Relaxed structures from a DFT study of gaseous Ge(GeH3)Cl3; name: trichloro(germyl)germane

They can include metastable forms and fragments. An ion may have rearranged or come apart. Learned potentials proposed many of the starting structures.

The neutral form of Ge(GeH3)Cl3 (3 Cl, 2 Ge and 3 H atoms, singlet), relaxed in ωB97X-D3(BJ):
8
pbc="F F F"
Ge -0.268 0.405 0.955
Ge 0.332 -0.501 -1.184
H -0.96 -0.718 -1.969
H 1.239 0.519 -1.87
H 1.062 -1.819 -0.932
Cl -1.29 2.27 0.773
Cl -1.557 -0.903 2.043
Cl 1.443 0.747 2.184

The cation of Ge(GeH3)Cl3 (3 Cl, 2 Ge and 3 H atoms, charge +1, doublet), relaxed in ωB97X-D3(BJ):
8
pbc="F F F"
Ge -0.426 0.675 0.975
Ge 0.484 -0.765 -1.11
H -0.849 -0.953 -1.817
H 1.451 0.271 -1.658
H 1.047 -1.929 -0.313
Cl -1.243 2.337 0.03
Cl -1.783 -0.644 1.837
Cl 1.319 1.008 2.056

The anion of Ge(GeH3)Cl3 (3 Cl, 2 Ge and 3 H atoms, charge -1, doublet), relaxed in ωB97X-D3(BJ):
8
pbc="F F F"
Ge -0.468 0.739 0.987
Ge 0.469 -0.803 -0.639
H -0.584 -1.316 -1.64
H 1.614 -0.17 -1.453
H 1.057 -2.045 0.067
Cl -1.192 2.374 -0.335
Cl -2.505 -0.449 1.324
Cl 1.609 1.671 1.69

The neutral form of Ge(GeH3)Cl2 (2 Cl, 2 Ge and 3 H atoms, doublet), relaxed in ωB97X-D3(BJ):
7
pbc="F F F"
Ge -1.156 -0.3 -0.829
Ge 0.455 0.04 0.975
H -0.151 1.04 1.961
H 0.694 -1.312 1.649
H 1.742 0.586 0.353
Cl -1.352 1.587 -1.86
Cl -0.232 -1.641 -2.248

The cation of Ge(GeH3)Cl2 (2 Cl, 2 Ge and 3 H atoms, charge +1, singlet), relaxed in ωB97X-D3(BJ):
7
pbc="F F F"
Ge -0.586 -0.073 -1.046
Ge 0.601 0.08 1.114
H -0.202 1.15 1.83
H 0.467 -1.344 1.624
H 1.986 0.484 0.633
Cl -1.854 1.372 -1.806
Cl -0.411 -1.669 -2.349

The anion of Ge(GeH3)Cl2 (2 Cl, 2 Ge and 3 H atoms, charge -1, singlet), relaxed in ωB97X-D3(BJ):
7
pbc="F F F"
Ge 0.699 0.082 1.576
Ge 0.162 -0.405 -0.799
H 1.304 -0.015 -1.786
H -1.102 0.294 -1.351
H -0.058 -1.921 -1.088
Cl -1.464 -0.383 2.221
Cl 0.46 2.347 1.226
